Relaxed structures from a DFT study of the aqueous oxidation of the Si-Si bond of Si(SiH3)(PH2)(OH)-SiH3 (a cluster model of silicon with phosphorus) by H2O2; 3 further explicit waters, multistep oxidation

They can include metastable forms and fragments. Learned potentials proposed many of the starting structures.

The reactants' complex (17 H, 6 O, 1 P and 3 Si atoms, singlet), relaxed in B3LYP-D4 in a continuum of water:
27
pbc="F F F"
O 0.581 -0.391 -0.602
Si 1.41 0.114 0.757
Si 1.975 2.392 0.582
P 0.054 -0.09 2.582
Si 3.288 -1.273 0.971
O -0.98 1.291 -1.988
O -1.936 2.003 -1.179
O -2.759 0.165 0.598
O -1.655 -1.991 -0.756
O -2.391 -0.689 -3.079
H 0.016 0.278 -1.078
H 2.849 2.779 1.721
H 0.755 3.241 0.609
H 2.704 2.652 -0.689
H 0.422 -1.416 2.936
H 0.953 0.547 3.479
H 4.029 -0.903 2.206
H 2.854 -2.692 1.086
H 4.207 -1.151 -0.193
H -3.348 -0.533 -3.096
H -2.208 1.33 -0.488
H -1.544 0.631 -2.492
H -2.202 0.236 1.394
H -0.743 -1.636 -0.65
H -1.621 -2.926 -0.507
H -2.24 -1.286 -2.308
H -2.472 -0.683 0.185

The products' complex (17 H, 6 O, 1 P and 3 Si atoms, singlet), relaxed in B3LYP-D4 in a continuum of water:
27
pbc="F F F"
O 1.318 0.952 -0.284
Si 0.111 1.171 0.824
Si -1.446 2.758 0.077
P 1.186 1.657 2.75
Si -0.842 -1.667 1.857
O 0.516 -2.913 -1.499
O -0.722 -0.236 1.046
O 0.476 0.864 -2.793
O -1.355 -1.011 -2.062
O 2.55 -1.541 -0.269
H 2.172 -0.632 -0.223
H -2.153 2.283 -1.143
H -2.455 3.003 1.142
H -0.767 4.043 -0.237
H 1.512 2.985 2.362
H 0.001 2.02 3.446
H -1.444 -1.427 3.191
H -1.715 -2.566 1.069
H 0.497 -2.28 2.025
H 0.222 -3.623 -0.909
H 2.643 -1.816 0.656
H -0.261 0.22 -2.626
H 1.054 0.975 -1.252
H 0.044 1.679 -3.091
H -0.717 -1.734 -1.827
H 1.26 -2.467 -1.021
H -1.688 -0.696 -1.208

An intermediate (17 H, 6 O, 1 P and 3 Si atoms, singlet), relaxed in B3LYP-D4 in a continuum of water:
27
pbc="F F F"
O 0.092 -0.46 1.324
Si -1.123 0.128 0.248
Si -1.376 2.432 -0.218
P -2.753 0.419 2.077
Si -2.542 -1.446 -0.788
O 0.113 0.097 -1.115
O 0.555 -1.263 -1.436
O 2.973 -2.094 -0.39
O 2.403 1.518 -0.893
O 2.597 -0.053 1.117
H -0.216 -0.563 2.237
H -1.254 3.223 1.041
H -2.756 2.652 -0.736
H -0.438 3.039 -1.205
H -2.813 -0.937 2.512
H -1.857 0.824 3.109
H -2.364 -1.586 -2.262
H -2.349 -2.801 -0.194
H -3.971 -1.09 -0.558
H 0.369 -1.314 -2.39
H 2.628 0.686 0.406
H 3.713 -2.007 -1.011
H 2.165 -1.857 -0.905
H 1.527 1.09 -1.09
H 2.21 2.456 -0.744
H 2.885 -0.89 0.598
H 1.584 -0.203 1.264

An intermediate (17 H, 6 O, 1 P and 3 Si atoms, singlet), relaxed in B3LYP-D4 in a continuum of water:
27
pbc="F F F"
O 1.181 0.583 -0.456
Si -0.115 0.179 0.951
Si -1.503 1.933 0.214
P 1.555 0.703 2.427
Si -1.661 -0.737 2.593
O 0.366 -1.9 -0.887
O -0.297 -1.441 0.376
O 0.191 1.076 -2.831
O -1.458 -1.086 -2.794
O 3.386 -0.883 -0.559
H 1.998 0.003 -0.521
H -2.536 1.428 -0.735
H -2.225 2.482 1.395
H -0.795 3.063 -0.449
H 1.775 2.044 2.017
H 0.723 1.029 3.529
H -2.063 0.312 3.582
H -2.941 -1.263 2.027
H -1.085 -1.851 3.408
H 0.383 -2.859 -0.715
H 3.915 -0.702 0.235
H 0.838 0.971 -3.545
H 0.844 0.75 -1.395
H -0.455 0.333 -2.946
H -0.883 -1.488 -2.101
H 3.145 -1.821 -0.484
H -2.282 -0.859 -2.337
